Relaxed surfaces of Sc6Cu2O (P21/c)

Miller indices refer to the conventional cell with roughly a = 6.1 Å, b = 6.3 Å, c = 10.6 Å, beta = 124.4°. A slab's termination, or an adsorbate's site, needn't be the most stable one. Unless it was free, the lattice is the bulk crystal's, which may come from another functional.

A (10-4) slab (16 Cu, 8 O and 48 Sc atoms), relaxed in RPBE:
72
Lattice="6.3249 0 0 0 20.4605 0 0 0 24.2784" pbc="T T F"
Cu 3.717 2.833 7.63
Cu 5.77 13.064 7.63
Sc 0.025 3.655 7.685
Sc 3.137 13.885 7.685
Sc 5.069 7.662 7.908
Sc 4.418 17.893 7.908
Sc 1.867 8.263 8.127
Sc 1.296 18.493 8.127
Sc 5.123 0.448 8.248
O 6.312 9.462 8.188
Sc 4.364 10.678 8.248
O 3.176 19.692 8.188
Sc 3.005 5.191 8.539
Sc 0.158 15.421 8.539
Sc 2.038 1.08 8.609
Sc 1.124 11.311 8.609
Cu 0.421 5.938 8.917
Cu 2.741 16.168 8.917
Cu 3.582 8.313 10.112
Cu 5.906 18.544 10.112
Sc 4.438 2.903 10.317
Sc 5.049 13.134 10.317
Sc 6.209 9.115 10.485
Sc 3.278 19.345 10.485
Sc 1.307 3.46 10.656
Sc 1.855 13.69 10.656
O 3.174 4.763 10.788
O 6.314 14.993 10.788
Sc 5.008 6.039 10.902
Sc 4.479 16.27 10.902
Sc 0.132 0.402 11.218
Sc 1.891 6.575 11.184
Sc 3.03 10.632 11.218
Sc 1.271 16.805 11.184
Cu 2.748 1.232 11.565
Cu 0.414 11.463 11.565
Cu 5.911 3.482 12.713
Cu 3.577 13.712 12.713
Sc 3.295 4.312 13.061
Sc 4.434 8.369 13.094
Sc 6.193 14.542 13.061
Sc 5.053 18.6 13.094
Sc 1.317 8.905 13.377
Sc 1.846 19.135 13.377
O 3.151 10.181 13.491
O 0.011 20.411 13.491
Sc 4.47 1.254 13.623
Sc 5.018 11.485 13.623
Sc 0.115 5.829 13.793
Sc 3.047 16.059 13.793
Sc 1.276 1.811 13.961
Sc 1.887 12.041 13.961
Cu 2.743 6.631 14.166
Cu 0.419 16.861 14.166
Cu 5.903 9.006 15.361
Cu 3.584 19.237 15.361
Sc 5.2 3.633 15.669
Sc 3.32 9.753 15.739
Sc 4.287 13.864 15.669
Sc 6.167 19.984 15.739
Sc 1.961 4.266 16.03
Sc 1.202 14.496 16.03
O 0.013 5.482 16.091
O 3.149 15.712 16.091
Sc 4.458 6.681 16.151
Sc 5.029 16.911 16.151
Sc 1.256 7.282 16.371
Sc 1.907 17.512 16.371
Sc 3.187 1.059 16.594
Cu 0.555 1.88 16.648
Sc 6.3 11.289 16.594
Cu 2.608 12.111 16.648

A (10-4) slab with O added as an adsorbate (16 Cu, 9 O and 48 Sc atoms), relaxed in RPBE with the first 36 atoms held:
73
Lattice="6.3249 0 0 0 20.4605 0 0 0 24.2784" pbc="T T F"
Cu 3.717 2.833 6.38
Sc 0.025 3.655 6.435
Cu 5.77 13.064 6.38
Sc 3.137 13.885 6.435
Sc 5.069 7.662 6.658
Sc 4.418 17.893 6.658
Sc 1.867 8.263 6.877
O 6.312 9.462 6.938
Sc 1.296 18.493 6.877
O 3.176 19.692 6.938
Sc 5.123 0.448 6.998
Sc 4.364 10.678 6.998
Sc 3.005 5.191 7.289
Sc 0.158 15.421 7.289
Sc 2.038 1.08 7.359
Sc 1.124 11.311 7.359
Cu 0.421 5.938 7.667
Cu 2.741 16.168 7.667
Cu 3.582 8.313 8.862
Cu 5.906 18.544 8.862
Sc 4.438 2.903 9.067
Sc 5.049 13.134 9.067
Sc 6.209 9.115 9.235
Sc 3.278 19.345 9.235
Sc 1.307 3.46 9.406
Sc 1.855 13.69 9.406
O 3.174 4.763 9.538
O 6.314 14.993 9.538
Sc 5.008 6.039 9.652
Sc 4.479 16.27 9.652
Sc 1.891 6.575 9.934
Sc 1.271 16.805 9.934
Sc 0.132 0.402 9.968
Sc 3.03 10.632 9.968
Cu 2.748 1.232 10.315
Cu 0.414 11.463 10.315
Cu 5.92 3.502 11.478
Cu 3.553 13.764 11.491
Sc 3.287 4.311 11.797
Sc 6.203 14.498 11.754
Sc 4.455 8.388 11.855
Sc 5.007 18.635 11.885
Sc 1.342 8.902 12.119
Sc 1.775 19.127 12.13
O 3.166 10.193 12.233
O 6.309 20.439 12.257
Sc 4.48 1.271 12.386
Sc 5.009 11.509 12.388
Sc 0.123 5.86 12.536
Sc 3.047 16.13 12.557
Sc 1.282 1.801 12.723
Sc 1.884 12.027 12.685
Cu 2.777 6.625 12.919
Cu 0.294 16.775 12.906
Cu 5.942 9.08 14.106
Cu 3.475 19.342 14.104
Sc 5.179 3.706 14.402
Sc 4.388 13.987 14.408
Sc 3.323 9.772 14.504
Sc 6.161 19.944 14.607
Sc 1.291 14.473 14.7
Sc 1.954 4.313 14.777
O 0.018 5.533 14.835
O 3.149 15.75 14.815
Sc 4.477 6.749 14.913
Sc 4.978 17.125 15.025
Sc 1.276 7.327 15.107
Sc 1.791 17.547 15.126
Sc 3.201 1.179 15.333
Cu 0.507 1.933 15.347
Sc 0.022 11.363 15.343
Cu 2.726 12.17 15.319
O 0.084 18.318 15.822

A (10-4) slab with O2H added as an adsorbate (16 Cu, 1 H, 10 O and 48 Sc atoms), relaxed in RPBE with the first 36 atoms held:
75
Lattice="6.3249 0 0 0 20.4605 0 0 0 24.2784" pbc="T T F"
Cu 3.717 2.833 6.38
Sc 0.025 3.655 6.435
Cu 5.77 13.064 6.38
Sc 3.137 13.885 6.435
Sc 5.069 7.662 6.658
Sc 4.418 17.893 6.658
Sc 1.867 8.263 6.877
O 6.312 9.462 6.938
Sc 1.296 18.493 6.877
O 3.176 19.692 6.938
Sc 5.123 0.448 6.998
Sc 4.364 10.678 6.998
Sc 3.005 5.191 7.289
Sc 0.158 15.421 7.289
Sc 2.038 1.08 7.359
Sc 1.124 11.311 7.359
Cu 0.421 5.938 7.667
Cu 2.741 16.168 7.667
Cu 3.582 8.313 8.862
Cu 5.906 18.544 8.862
Sc 4.438 2.903 9.067
Sc 5.049 13.134 9.067
Sc 6.209 9.115 9.235
Sc 3.278 19.345 9.235
Sc 1.307 3.46 9.406
Sc 1.855 13.69 9.406
O 3.174 4.763 9.538
O 6.314 14.993 9.538
Sc 5.008 6.039 9.652
Sc 4.479 16.27 9.652
Sc 1.891 6.575 9.934
Sc 1.271 16.805 9.934
Sc 0.132 0.402 9.968
Sc 3.03 10.632 9.968
Cu 2.748 1.232 10.315
Cu 0.414 11.463 10.315
Cu 5.905 3.577 11.482
Cu 3.566 13.702 11.478
Sc 3.227 4.418 11.826
Sc 4.411 8.296 11.799
Sc 6.187 14.522 11.803
Sc 5.036 18.619 11.849
Sc 1.315 8.94 12.107
Sc 1.826 19.157 12.129
O 3.165 10.149 12.223
O 0.001 20.44 12.23
Sc 4.467 1.282 12.315
Sc 5.017 11.438 12.369
Sc 3.033 16.078 12.529
Sc 0.147 5.945 12.613
Sc 1.288 1.864 12.703
Sc 1.881 12.024 12.756
Cu 0.378 16.85 12.915
Cu 2.901 6.682 13.361
Cu 6.036 9.133 14.125
Cu 3.56 19.29 14.113
Sc 5.087 3.62 14.288
Sc 3.441 9.532 14.393
Sc 4.243 13.9 14.39
Sc 6.141 20.055 14.476
O 6.268 5.264 14.648
Sc 1.172 14.55 14.768
O 3.108 15.744 14.84
Sc 1.865 4.488 14.856
Sc 4.991 16.96 14.906
Sc 1.869 17.555 15.096
Sc 3.151 1.141 15.31
Cu 2.689 11.965 15.289
Cu 0.523 1.968 15.371
Sc 5.061 6.765 15.464
Sc 6.181 11.49 15.498
Sc 0.881 8.739 16.596
O 6.139 7.251 16.979
O 0.15 10.534 17.366
H 5.73 10.539 17.991
